Relaxed structures: Fm-3m Al(111) on P-3m1 TiTe2(0001)

16 cells of Al(111) on 9 of TiTe2(0001), with [1-10] along [11-20]; the film is strained by +0.9% and +0.9% in the plane and −0.5% along its normal. The learned potential PET-MAD placed the film on the substrate, for up to three pairs of terminations. DFT then relaxed up to 6 Å on each side of the interface, with the rest of the substrate held and the rest of the film rigid, and the same atoms of each slab alone.

The interface (Al96Te36Ti18), relaxed in r2SCAN+rVV10:
150
Lattice="11.347 0 0 -5.6735 9.8268 0 0 0 38.4" pbc="T T F"
Te 1.885 1.087 7.094
Te 5.667 1.087 7.094
Te 9.449 1.087 7.094
Te -0.006 4.363 7.094
Te 3.776 4.363 7.094
Te 7.558 4.363 7.094
Te -1.898 7.639 7.094
Te 1.885 7.639 7.094
Te 5.667 7.639 7.094
Ti 1.88 3.262 8.811
Ti 5.663 3.262 8.811
Ti 9.445 3.262 8.811
Ti -0.011 6.538 8.811
Ti 3.771 6.538 8.811
Ti 7.554 6.538 8.811
Ti -1.902 9.813 8.811
Ti 1.88 9.813 8.811
Ti 5.662 9.813 8.811
Te -0.007 2.182 10.519
Te 3.775 2.182 10.519
Te 7.557 2.182 10.519
Te -1.899 5.458 10.519
Te 1.884 5.458 10.519
Te 5.666 5.458 10.519
Te -3.79 8.733 10.519
Te -0.007 8.733 10.519
Te 3.775 8.733 10.519
Te -0.01 4.37 13.621
Te 1.883 1.064 13.67
Te 5.668 1.089 13.712
Te 9.449 1.064 13.675
Te 3.797 4.382 13.674
Te 7.534 4.385 13.673
Te -1.925 7.649 13.676
Te 1.908 7.649 13.682
Te 5.665 7.639 13.686
Ti 1.898 3.266 15.281
Ti 9.445 3.272 15.284
Ti -0.007 6.553 15.292
Ti 5.674 3.283 15.372
Ti 3.798 6.557 15.375
Ti 7.54 6.557 15.374
Ti -1.901 9.811 15.373
Ti 1.891 9.82 15.376
Ti 5.671 9.802 15.363
Te -0.015 2.219 16.992
Te -1.878 5.442 17.007
Te 1.846 5.44 17.001
Te 3.733 2.203 17.055
Te 7.583 2.203 17.065
Te 5.658 5.443 17.111
Te -0.015 8.702 17.073
Te 3.762 8.748 17.106
Te -3.786 8.752 17.106
Al 0.003 2.662 19.804
Al 2.852 2.663 19.843
Al -1.427 5.133 19.823
Al 1.428 5.131 19.81
Al 1.42 0.208 19.94
Al 8.496 2.663 19.868
Al -0.001 7.6 19.881
Al 4.257 0.217 20.008
Al 7.092 0.214 20.015
Al 9.932 0.207 19.952
Al 5.673 2.669 20.008
Al 4.26 5.13 19.957
Al 7.088 5.131 19.973
Al -2.841 7.585 19.976
Al 2.843 7.582 19.973
Al 5.676 7.582 20.066
Al 9.949 1.858 22.245
Al 0.008 4.303 22.22
Al 1.422 1.859 22.25
Al 4.255 1.852 22.28
Al 7.121 1.852 22.272
Al 2.832 4.3 22.254
Al 5.687 4.307 22.292
Al 8.539 4.302 22.251
Al -1.399 6.743 22.252
Al 1.423 6.744 22.251
Al 4.258 6.75 22.31
Al 7.114 6.752 22.314
Al -2.83 9.213 22.289
Al 0.014 9.199 22.272
Al 2.86 9.211 22.28
Al 5.689 9.229 22.305
Al 0.031 1.015 24.57
Al 2.868 1.015 24.57
Al 5.705 1.015 24.57
Al 8.542 1.015 24.57
Al -1.387 3.471 24.57
Al 1.45 3.471 24.57
Al 4.287 3.471 24.57
Al 7.123 3.471 24.57
Al -2.805 5.928 24.57
Al 0.031 5.928 24.57
Al 2.868 5.928 24.57
Al 5.705 5.928 24.57
Al -4.224 8.385 24.57
Al -1.387 8.385 24.57
Al 1.45 8.385 24.57
Al 4.287 8.385 24.57
Al 1.45 0.196 26.856
Al 4.287 0.196 26.856
Al 7.123 0.196 26.856
Al 9.96 0.196 26.856
Al 0.031 2.652 26.856
Al 2.868 2.652 26.856
Al 5.705 2.652 26.856
Al 8.542 2.652 26.856
Al -1.387 5.109 26.856
Al 1.45 5.109 26.856
Al 4.287 5.109 26.856
Al 7.123 5.109 26.856
Al -2.805 7.566 26.856
Al 0.031 7.566 26.856
Al 2.868 7.566 26.856
Al 5.705 7.566 26.856
Al 1.451 1.83 29.137
Al 4.288 1.83 29.137
Al 7.125 1.83 29.137
Al 9.961 1.83 29.137
Al 0.033 4.287 29.137
Al 2.869 4.287 29.137
Al 5.706 4.287 29.137
Al 8.543 4.287 29.137
Al -1.386 6.743 29.137
Al 1.451 6.743 29.137
Al 4.288 6.743 29.137
Al 7.125 6.743 29.137
Al -2.804 9.2 29.137
Al 0.033 9.2 29.137
Al 2.869 9.2 29.137
Al 5.706 9.2 29.137
Al 0.029 1.006 31.443
Al 2.866 1.006 31.443
Al 5.703 1.006 31.443
Al 8.54 1.006 31.443
Al -1.389 3.463 31.443
Al 1.448 3.463 31.443
Al 4.284 3.463 31.443
Al 7.121 3.463 31.443
Al -2.807 5.92 31.443
Al 0.029 5.92 31.443
Al 2.866 5.92 31.443
Al 5.703 5.92 31.443
Al -4.226 8.377 31.443
Al -1.389 8.377 31.443
Al 1.448 8.377 31.443
Al 4.284 8.377 31.443

The strained slab of Fm-3m Al(111) alone (Al96), relaxed in r2SCAN+rVV10:
96
Lattice="11.347 0 0 -5.6735 9.8268 0 0 0 25.6" pbc="T T F"
Al 1.427 0.212 7.069
Al 4.264 0.212 7.069
Al 7.101 0.212 7.069
Al 9.937 0.212 7.069
Al 0.009 2.668 7.069
Al 2.845 2.668 7.069
Al 5.682 2.668 7.069
Al 8.519 2.668 7.069
Al -1.41 5.125 7.069
Al 1.427 5.125 7.069
Al 4.264 5.125 7.069
Al 7.101 5.125 7.069
Al -2.828 7.582 7.069
Al 0.009 7.582 7.069
Al 2.845 7.582 7.069
Al 5.682 7.582 7.069
Al 1.428 1.847 9.377
Al 4.265 1.847 9.377
Al 7.102 1.847 9.377
Al 9.939 1.847 9.377
Al 0.01 4.304 9.377
Al 2.847 4.304 9.377
Al 5.683 4.304 9.377
Al 8.52 4.304 9.377
Al -1.408 6.761 9.377
Al 1.428 6.761 9.377
Al 4.265 6.761 9.377
Al 7.102 6.761 9.377
Al -2.827 9.217 9.377
Al 0.01 9.217 9.377
Al 2.847 9.217 9.377
Al 5.684 9.217 9.377
Al 0.007 1.028 11.658
Al 2.844 1.028 11.658
Al 5.681 1.028 11.658
Al 8.518 1.028 11.658
Al -1.411 3.485 11.658
Al 1.426 3.485 11.658
Al 4.262 3.485 11.658
Al 7.099 3.485 11.658
Al -2.829 5.942 11.658
Al 0.007 5.942 11.658
Al 2.844 5.942 11.658
Al 5.681 5.942 11.658
Al -4.248 8.399 11.658
Al -1.411 8.399 11.658
Al 1.426 8.399 11.658
Al 4.262 8.399 11.658
Al 1.426 0.21 13.943
Al 4.262 0.21 13.943
Al 7.099 0.21 13.943
Al 9.936 0.21 13.943
Al 0.007 2.666 13.943
Al 2.844 2.666 13.943
Al 5.681 2.666 13.943
Al 8.518 2.666 13.943
Al -1.411 5.123 13.943
Al 1.426 5.123 13.943
Al 4.262 5.123 13.943
Al 7.099 5.123 13.943
Al -2.829 7.58 13.943
Al 0.007 7.58 13.943
Al 2.844 7.58 13.943
Al 5.681 7.58 13.943
Al 1.427 1.844 16.224
Al 4.264 1.844 16.224
Al 7.1 1.844 16.224
Al 9.937 1.844 16.224
Al 0.009 4.3 16.224
Al 2.845 4.3 16.224
Al 5.682 4.3 16.224
Al 8.519 4.3 16.224
Al -1.41 6.757 16.224
Al 1.427 6.757 16.224
Al 4.264 6.757 16.224
Al 7.1 6.757 16.224
Al -2.828 9.214 16.224
Al 0.009 9.214 16.224
Al 2.845 9.214 16.224
Al 5.682 9.214 16.224
Al 0.005 1.02 18.53
Al 2.842 1.02 18.53
Al 5.679 1.02 18.53
Al 8.515 1.02 18.53
Al -1.413 3.477 18.53
Al 1.423 3.477 18.53
Al 4.26 3.477 18.53
Al 7.097 3.477 18.53
Al -2.832 5.934 18.53
Al 0.005 5.934 18.53
Al 2.842 5.934 18.53
Al 5.679 5.934 18.53
Al -4.25 8.39 18.53
Al -1.413 8.39 18.53
Al 1.423 8.39 18.53
Al 4.26 8.39 18.53
